Relaxed structures: Im-3m Na(110) on I4/mcm Ta5Si3(211)

12 cells of Na(110) on 2 of Ta5Si3(211), with [1-1-5] along [01-1]; the film is strained by +3.0% and −2.0% in the plane and −0.6% along its normal. The learned potential PET-MAD placed the film on the substrate, for up to three pairs of terminations. DFT then relaxed up to 6 Å on each side of the interface, with the rest of the substrate held and the rest of the film rigid, and the same atoms of each slab alone.

The interface (Na48Si48Ta80), relaxed in r2SCAN+rVV10:
176
Lattice="-4.8788 10.0356 0 -10.0617 -10.0356 0 0 0 38.4" pbc="T T F"
Si -10.003 -6.636 7.308
Si -7.412 3.4 7.308
Ta -12.26 -5.321 7.475
Ta -9.669 4.715 7.475
Si -6.982 -3.888 7.823
Si -4.391 6.148 7.823
Ta -9.565 -3.824 7.922
Si -11.892 1.016 7.881
Si -4.422 1.016 7.881
Ta -6.974 6.212 7.922
Ta -7.558 -6.479 8.409
Ta -9.572 2.12 8.446
Ta -2.101 2.12 8.446
Ta -4.967 3.557 8.409
Ta -10.423 -1.073 8.687
Ta -2.953 -1.073 8.687
Ta -9.46 -8.614 9.091
Ta -6.868 1.421 9.091
Ta -12.288 -3.256 9.249
Ta -4.818 -3.256 9.249
Ta -7.738 -1.801 9.304
Ta -5.147 8.235 9.304
Si -12.838 -0.683 9.462
Si -5.368 -0.683 9.462
Ta -10.34 -5.599 9.669
Ta -7.748 4.437 9.669
Si -10.382 4.019 10.006
Si -2.912 4.019 10.006
Si -9.901 -3.156 10.44
Si -7.31 6.88 10.44
Ta -7.577 -4.466 10.464
Si -9.029 0.218 10.458
Si -1.559 0.218 10.458
Ta -11.438 1.365 10.546
Ta -3.968 1.365 10.546
Ta -4.986 5.569 10.464
Si -8.586 -7.065 11.01
Si -5.995 2.971 11.01
Ta -11.181 -7.378 11.319
Si -13.651 -2.372 11.316
Si -6.181 -2.372 11.316
Ta -8.589 2.657 11.319
Ta -11.288 -1.295 11.672
Ta -3.818 -1.296 11.672
Ta -14.144 0.175 11.703
Ta -6.674 0.175 11.703
Ta -12.127 -4.428 11.943
Ta -4.657 -4.428 11.943
Ta -8.559 -1.995 12.378
Ta -5.967 8.041 12.378
Ta -9.423 -5.124 12.614
Ta -11.4 3.407 12.6
Ta -3.929 3.407 12.6
Ta -6.832 4.911 12.614
Si -7.038 -4.065 12.983
Ta -9.478 0.953 12.983
Ta -2.007 0.953 12.983
Si -4.447 5.971 12.983
Si -12.094 0.664 13.266
Si -4.624 0.664 13.266
Ta -9.291 -7.827 13.769
Si -11.637 -6.603 13.806
Si -10.773 -3.232 13.832
Si -3.303 -3.232 13.832
Ta -6.699 2.208 13.769
Si -9.046 3.433 13.806
Ta -13.12 -2.008 13.87
Ta -5.65 -2.008 13.87
Si -7.725 -0.464 14.373
Si -5.133 9.571 14.373
Si -7.902 -5.771 14.656
Ta -10.341 -0.753 14.656
Ta -2.871 -0.753 14.656
Si -5.311 4.265 14.656
Ta -5.521 -4.71 15.043
Ta -2.93 5.325 15.044
Ta -8.408 -3.21 15.057
Ta -5.817 6.825 15.057
Ta -11.274 2.19 15.288
Ta -3.805 2.189 15.29
Ta -10.282 -5.388 15.699
Ta -7.691 4.647 15.7
Ta -13.148 0.019 15.928
Ta -5.679 0.019 15.928
Ta -8.525 1.478 15.981
Ta -1.051 1.481 15.98
Si -8.757 -7.456 16.311
Ta -11.223 -2.473 16.333
Ta -3.751 -2.478 16.332
Si -6.169 2.579 16.31
Si -6.351 -2.763 16.656
Si -3.762 7.273 16.657
Ta -8.364 -1.147 17.128
Ta -5.773 8.89 17.126
Ta -7.347 -5.374 17.212
Si -10.799 -0.015 17.161
Si -3.336 -0.027 17.16
Si -9.873 3.395 17.157
Si -2.399 3.402 17.152
Ta -4.756 4.663 17.208
Si -9.431 -3.818 17.66
Si -6.839 6.213 17.664
Ta -12.076 -4.231 18.015
Ta -4.605 -4.235 18.012
Si -9.544 -9.141 18.197
Si -6.958 0.89 18.199
Ta -12.063 2.026 18.313
Ta -4.593 2.021 18.305
Ta -10.093 -6.577 18.361
Ta -7.506 3.449 18.362
Ta -12.945 -1.21 18.583
Ta -5.471 -1.213 18.585
Ta -9.39 1.268 18.906
Ta -1.917 1.274 18.874
Ta -10.271 -1.905 19.177
Ta -2.802 -1.912 19.18
Ta -7.374 -3.303 19.288
Ta -4.789 6.736 19.299
Ta -10.181 3.938 19.724
Ta -2.706 3.931 19.722
Si -7.939 -0.782 19.789
Si -5.313 4.059 19.834
Si -5.356 9.263 19.786
Si -7.906 -5.968 19.857
Ta -10.089 -4.538 20.159
Ta -7.497 5.479 20.169
Si -4.889 -3.252 20.394
Si -12.365 -3.235 20.392
Na -9.967 -7.885 21.275
Na -7.284 2.105 21.285
Na -3.611 1.485 21.691
Na -11.232 1.651 21.732
Na -5.973 -1.192 22.081
Na -13.486 -1.146 22.076
Na -2.111 -2.03 22.296
Na -9.707 -1.741 22.288
Na -7.51 -4.549 22.43
Na -4.79 5.269 22.399
Na -11.639 -4.952 22.879
Na -9.082 4.895 22.889
Na -9.304 -7.897 24.957
Na -8.619 2.111 25.025
Na -5.207 0.978 25.148
Na -1.663 -0.39 25.335
Na -11.329 -0.067 25.29
Na -4.384 -2.769 25.35
Na -7.713 -1.518 25.366
Na -6.378 5.002 25.412
Na -3.635 7.368 25.356
Na -10.003 -4.016 25.537
Na -2.836 3.428 25.467
Na -6.601 -5.71 25.559
Na -9.854 -6.141 28.315
Na -7.339 -3.633 28.315
Na -10.642 -1.96 28.315
Na -4.823 -1.124 28.315
Na -13.945 -0.287 28.315
Na -8.126 0.549 28.315
Na -2.308 1.385 28.315
Na -11.43 2.222 28.315
Na -5.611 3.058 28.315
Na -8.914 4.73 28.315
Na -3.096 5.567 28.315
Na -6.399 7.239 28.315
Na -9.46 -8.228 31.253
Na -6.945 -5.719 31.253
Na -10.248 -4.047 31.253
Na -4.429 -3.21 31.253
Na -13.551 -2.374 31.253
Na -7.732 -1.538 31.253
Na -1.914 -0.701 31.253
Na -11.036 0.135 31.253
Na -5.217 0.971 31.253
Na -8.52 2.644 31.253
Na -2.701 3.48 31.253
Na -6.005 5.153 31.253

The strained slab of Im-3m Na(110) alone (Na48), relaxed in r2SCAN+rVV10:
48
Lattice="-4.8788 10.0356 0 -10.0617 -10.0356 0 0 0 22.4" pbc="T T F"
Na -8.113 0.542 6.824
Na -11.423 2.246 6.83
Na -5.608 3.068 6.848
Na -8.887 4.758 6.829
Na -9.835 -6.118 6.859
Na -7.343 -3.618 6.899
Na -10.64 -1.943 6.859
Na -4.779 -1.13 6.859
Na -13.926 -0.257 6.853
Na -2.283 1.4 6.859
Na -3.053 5.541 6.913
Na -6.322 7.232 6.863
Na -9.463 -8.21 9.714
Na -6.917 -5.701 9.715
Na -10.247 -4.022 9.727
Na -4.404 -3.218 9.72
Na -13.544 -2.339 9.723
Na -7.685 -1.529 9.706
Na -1.937 -0.693 9.723
Na -11.002 0.139 9.714
Na -5.265 0.953 9.716
Na -8.528 2.663 9.696
Na -2.75 3.469 9.742
Na -6.002 5.17 9.72
Na -9.869 -6.133 12.638
Na -7.353 -3.624 12.638
Na -10.657 -1.952 12.638
Na -4.838 -1.115 12.638
Na -13.96 -0.279 12.638
Na -8.141 0.557 12.638
Na -2.322 1.394 12.638
Na -11.444 2.23 12.638
Na -5.626 3.066 12.638
Na -8.929 4.739 12.638
Na -3.11 5.575 12.638
Na -6.413 7.248 12.638
Na -9.475 -8.22 15.576
Na -6.959 -5.711 15.576
Na -10.262 -4.038 15.576
Na -4.444 -3.202 15.576
Na -13.566 -2.366 15.576
Na -7.747 -1.529 15.576
Na -1.928 -0.693 15.576
Na -11.05 0.143 15.576
Na -5.232 0.979 15.576
Na -8.535 2.652 15.576
Na -2.716 3.488 15.576
Na -6.019 5.161 15.576

The interface (Na48Si48Ta80), relaxed in r2SCAN+rVV10:
176
Lattice="-4.8788 10.0356 0 -10.0617 -10.0356 0 0 0 38.4" pbc="T T F"
Si -9.983 -6.541 7.551
Si -7.391 3.495 7.551
Ta -12.244 -5.268 7.748
Ta -13.427 -1.241 7.669
Ta -5.957 -1.241 7.669
Si -8.3 -0.057 7.668
Si -0.83 -0.057 7.668
Ta -9.652 4.767 7.748
Si -6.981 -3.806 7.986
Si -4.39 6.229 7.986
Si -11.98 1.016 8.117
Si -4.51 1.016 8.117
Ta -9.598 -3.808 8.182
Ta -7.006 6.228 8.182
Ta -7.541 -6.432 8.64
Ta -4.949 3.604 8.64
Ta -9.562 2.111 8.662
Ta -2.091 2.111 8.662
Ta -10.491 -1.026 8.885
Ta -3.021 -1.026 8.885
Ta -9.443 -8.61 9.319
Ta -6.851 1.426 9.319
Ta -12.31 -3.203 9.526
Ta -4.839 -3.203 9.526
Ta -7.723 -1.761 9.639
Ta -5.132 8.275 9.639
Ta -10.329 -5.583 9.939
Ta -7.737 4.452 9.939
Si -12.805 -0.622 10.008
Si -5.335 -0.622 10.008
Si -10.359 4.018 10.254
Si -2.889 4.018 10.254
Ta -7.543 -4.456 10.709
Si -9.896 -3.144 10.709
Ta -4.951 5.58 10.709
Si -7.305 6.891 10.709
Si -9.071 0.206 10.765
Si -1.6 0.206 10.765
Ta -11.403 1.415 10.8
Ta -3.933 1.415 10.8
Si -8.58 -7.059 11.281
Si -5.989 2.976 11.281
Ta -11.181 -7.376 11.597
Si -13.636 -2.375 11.636
Si -6.166 -2.375 11.636
Ta -8.589 2.659 11.597
Ta -11.255 -1.297 11.989
Ta -3.785 -1.297 11.989
Ta -14.191 0.195 12.023
Ta -6.721 0.195 12.023
Ta -12.118 -4.435 12.224
Ta -4.647 -4.435 12.224
Ta -8.556 -1.996 12.671
Ta -5.964 8.039 12.671
Ta -9.419 -5.126 12.891
Ta -11.392 3.42 12.873
Ta -3.922 3.42 12.873
Ta -6.828 4.909 12.891
Si -7.038 -4.065 13.274
Ta -9.478 0.953 13.274
Ta -2.007 0.953 13.274
Si -4.447 5.971 13.274
Si -12.094 0.664 13.557
Si -4.624 0.664 13.557
Ta -9.291 -7.827 14.06
Si -11.637 -6.603 14.097
Si -10.773 -3.232 14.123
Si -3.303 -3.232 14.123
Ta -6.699 2.208 14.06
Si -9.046 3.433 14.097
Ta -13.12 -2.008 14.161
Ta -5.65 -2.008 14.161
Si -7.725 -0.464 14.664
Si -5.133 9.571 14.664
Si -7.907 -5.774 14.94
Ta -10.347 -0.776 14.935
Ta -2.877 -0.773 14.936
Si -5.312 4.267 14.936
Ta -5.51 -4.711 15.332
Ta -8.411 -3.221 15.348
Ta -2.914 5.33 15.329
Ta -5.818 6.82 15.347
Ta -11.267 2.203 15.56
Ta -3.792 2.213 15.552
Ta -10.286 -5.399 16.035
Ta -7.693 4.644 16.021
Ta -13.125 0.04 16.192
Ta -5.647 0.044 16.189
Ta -8.527 1.498 16.258
Ta -1.062 1.499 16.262
Si -8.777 -7.454 16.623
Si -6.183 2.589 16.606
Ta -11.202 -2.505 16.662
Ta -3.736 -2.498 16.66
Si -6.338 -2.768 16.928
Si -3.738 7.269 16.932
Ta -8.331 -1.133 17.384
Si -10.762 -0.013 17.373
Si -3.267 0.001 17.382
Si -9.862 3.461 17.422
Si -2.395 3.45 17.439
Ta -5.744 8.892 17.38
Ta -7.345 -5.376 17.481
Ta -4.749 4.665 17.477
Si -9.434 -3.846 18.012
Si -6.844 6.193 18
Si -9.552 -9.13 18.454
Ta -12.157 -4.186 18.484
Ta -4.693 -4.181 18.471
Si -6.915 0.918 18.471
Ta -4.555 1.982 18.5
Ta -12.054 1.962 18.551
Ta -10.15 -6.592 18.725
Ta -7.55 3.456 18.704
Ta -12.867 -1.151 18.797
Ta -5.395 -1.167 18.785
Ta -9.351 1.237 19.138
Ta -1.914 1.194 19.263
Ta -10.125 -1.776 19.367
Ta -2.662 -1.776 19.364
Ta -4.752 6.639 19.448
Ta -7.352 -3.375 19.468
Si -7.962 -6.008 20.036
Si -7.763 -0.82 20.047
Ta -10.279 3.754 19.97
Ta -2.836 3.751 19.994
Si -5.166 9.152 20.04
Si -5.387 3.975 20.05
Na -7.643 5.55 21.267
Na -9.325 -8.351 21.364
Na -10.312 -4.644 21.403
Na -4.591 0.904 21.473
Na -7.643 2.144 21.735
Na -5.204 -2.481 21.757
Na -12.729 -2.279 21.79
Na -11.026 0.785 21.797
Na -8.612 -1.909 22.538
Na -1.688 -1.155 22.489
Na -4.603 5.118 22.595
Na -6.934 -5.391 22.703
Na -2.058 2.417 23.137
Na -8.612 4.722 24.742
Na -13.942 -0.031 24.917
Na -9.442 -6.106 25.13
Na -4.176 -0.799 25.052
Na -7.694 0.524 25.08
Na -11.033 2.149 25.138
Na -12.603 -4.43 25.181
Na -10.593 -1.723 25.188
Na -5.223 2.972 25.162
Na -6.883 -3.315 25.347
Na -5.971 7.046 25.289
Na -9.106 -8.169 28.069
Na -6.591 -5.66 28.069
Na -9.894 -3.987 28.069
Na -4.075 -3.151 28.069
Na -13.197 -2.315 28.069
Na -7.379 -1.479 28.069
Na -1.56 -0.642 28.069
Na -10.682 0.194 28.069
Na -4.863 1.03 28.069
Na -8.166 2.703 28.069
Na -2.348 3.539 28.069
Na -5.651 5.212 28.069
Na -9.5 -6.074 31.007
Na -6.984 -3.565 31.007
Na -10.288 -1.893 31.007
Na -4.469 -1.056 31.007
Na -13.591 -0.22 31.007
Na -7.772 0.616 31.007
Na -1.954 1.453 31.007
Na -11.075 2.289 31.007
Na -5.257 3.125 31.007
Na -8.56 4.798 31.007
Na -2.741 5.634 31.007
Na -6.045 7.307 31.007

The interface (Na48Si48Ta80), relaxed in r2SCAN+rVV10:
176
Lattice="-4.8788 10.0356 0 -10.0617 -10.0356 0 0 0 38.4" pbc="T T F"
Si -12.702 -0.514 7.557
Si -5.232 -0.514 7.557
Si -10.304 4.445 7.558
Si -2.834 4.445 7.558
Ta -7.766 -0.231 7.683
Ta -0.296 -0.231 7.683
Ta -13.383 -3.047 8.175
Ta -5.913 -3.047 8.175
Ta -10.569 -4.645 8.271
Ta -7.978 5.39 8.271
Ta -8.723 2.397 8.411
Ta -1.252 2.398 8.411
Ta -7.804 -5.24 8.825
Ta -5.213 4.796 8.825
Ta -10.536 0.129 8.884
Ta -3.066 0.129 8.884
Ta -8.628 -8.435 9.014
Ta -6.037 1.601 9.014
Si -11.146 2.697 9.142
Si -3.675 2.697 9.142
Ta -8.562 -2.25 9.17
Ta -5.97 7.786 9.17
Si -11.254 -2.567 9.618
Si -3.783 -2.567 9.618
Si -9.916 -6.442 10.218
Ta -12.325 -5.272 10.229
Ta -13.34 -1.063 10.156
Ta -5.87 -1.063 10.156
Si -8.217 0.172 10.178
Si -0.747 0.172 10.178
Si -7.325 3.593 10.218
Ta -9.733 4.763 10.229
Si -6.884 -3.643 10.688
Si -4.292 6.392 10.688
Ta -9.477 -3.937 10.957
Si -11.912 1.025 10.977
Si -4.442 1.025 10.977
Ta -6.886 6.098 10.957
Ta -9.562 2.104 11.347
Ta -2.091 2.104 11.347
Ta -7.543 -6.46 11.391
Ta -4.951 3.575 11.391
Ta -10.406 -1.026 11.585
Ta -2.935 -1.026 11.585
Ta -9.424 -8.63 12.052
Ta -6.833 1.406 12.052
Ta -12.266 -3.208 12.255
Ta -4.796 -3.208 12.255
Ta -7.713 -1.717 12.289
Ta -5.121 8.319 12.289
Ta -10.345 -5.656 12.672
Si -12.785 -0.658 12.672
Si -5.315 -0.658 12.672
Ta -7.753 4.38 12.672
Si -10.367 4.076 12.932
Si -2.897 4.076 12.932
Ta -7.563 -4.416 13.435
Ta -4.972 5.62 13.435
Si -9.91 -3.191 13.472
Si -9.046 0.18 13.499
Si -1.576 0.18 13.499
Ta -11.392 1.404 13.536
Ta -3.922 1.404 13.536
Si -7.318 6.844 13.472
Si -8.588 -7.088 14.039
Si -5.997 2.948 14.039
Ta -11.205 -7.376 14.322
Si -13.645 -2.359 14.322
Si -6.174 -2.359 14.322
Ta -8.614 2.659 14.322
Ta -11.264 -1.297 14.705
Ta -3.793 -1.297 14.705
Ta -14.169 0.192 14.723
Ta -6.699 0.192 14.723
Ta -12.13 -4.414 14.918
Ta -4.658 -4.415 14.919
Ta -8.562 -1.981 15.37
Ta -5.971 8.054 15.372
Ta -9.414 -5.115 15.611
Ta -11.373 3.434 15.564
Ta -3.903 3.434 15.562
Ta -6.823 4.919 15.612
Si -7.032 -4.044 15.959
Ta -9.512 0.944 16.009
Ta -2.041 0.942 16.009
Si -4.443 5.992 15.958
Si -4.637 0.65 16.316
Si -12.111 0.652 16.32
Ta -9.283 -7.814 16.803
Si -11.622 -6.612 16.798
Ta -6.69 2.217 16.804
Si -9.026 3.427 16.798
Si -10.772 -3.258 16.852
Si -3.3 -3.262 16.855
Ta -13.13 -1.973 16.911
Ta -5.657 -1.975 16.906
Si -7.725 -0.384 17.336
Si -5.13 9.655 17.335
Si -7.869 -5.792 17.608
Si -5.279 4.238 17.608
Ta -10.362 -0.835 17.694
Ta -2.892 -0.838 17.694
Ta -5.478 -4.666 17.98
Ta -8.36 -3.208 18.037
Ta -2.887 5.372 17.973
Ta -5.767 6.822 18.038
Ta -11.249 2.211 18.284
Ta -3.779 2.203 18.282
Ta -10.224 -5.397 18.678
Ta -7.628 4.632 18.692
Ta -5.653 0.079 18.944
Ta -8.535 1.538 18.941
Ta -1.065 1.531 18.945
Ta -13.132 0.084 18.964
Ta -11.013 -2.708 19.432
Ta -3.551 -2.711 19.433
Si -8.701 -7.406 19.468
Si -6.103 2.617 19.48
Si -13.655 -2.629 19.615
Si -6.194 -2.625 19.607
Ta -8.392 -1.164 19.815
Ta -5.791 8.864 19.806
Ta -7.389 -5.085 19.95
Ta -4.797 4.932 19.947
Si -9.833 3.717 20.01
Si -2.363 3.708 19.975
Si -10.681 0.075 20.081
Si -3.205 0.053 20.096
Na -11.73 2.296 21.844
Na -10.031 -6.172 21.866
Na -4.127 2.268 21.869
Na -7.384 3.848 21.93
Na -5.463 -0.935 22.041
Na -12.634 -4.29 22.106
Na -12.655 -1.063 22.112
Na -5.227 -4.277 22.223
Na -8.609 0.892 22.216
Na -9.007 -3.01 22.326
Na -0.832 0.749 22.258
Na -6.399 6.973 22.251
Na -4.608 4.511 24.733
Na -8.296 -5.277 24.914
Na -3.329 -0.201 24.949
Na -9.901 3.206 25.021
Na -9.563 -0.617 25.141
Na -12.88 1.06 25.135
Na -6.545 1.61 25.104
Na -4.864 8.322 25.144
Na -11.408 -7.258 25.173
Na -11.607 -3.374 25.248
Na -6.312 -2.351 25.213
Na -7.873 6.013 25.264
Na -8.187 -7.045 28.096
Na -11.49 -5.373 28.096
Na -5.672 -4.536 28.096
Na -8.975 -2.864 28.096
Na -3.156 -2.027 28.096
Na -12.278 -1.191 28.096
Na -6.459 -0.355 28.096
Na -0.641 0.481 28.096
Na -9.763 1.318 28.096
Na -3.944 2.154 28.096
Na -7.247 3.827 28.096
Na -4.732 6.336 28.096
Na -11.096 -7.459 31.035
Na -8.581 -4.95 31.035
Na -11.884 -3.278 31.035
Na -6.065 -2.442 31.035
Na -9.368 -0.769 31.035
Na -3.55 0.067 31.035
Na -12.672 0.904 31.035
Na -6.853 1.74 31.035
Na -10.156 3.413 31.035
Na -4.338 4.249 31.035
Na -7.641 5.921 31.035
Na -5.125 8.43 31.035
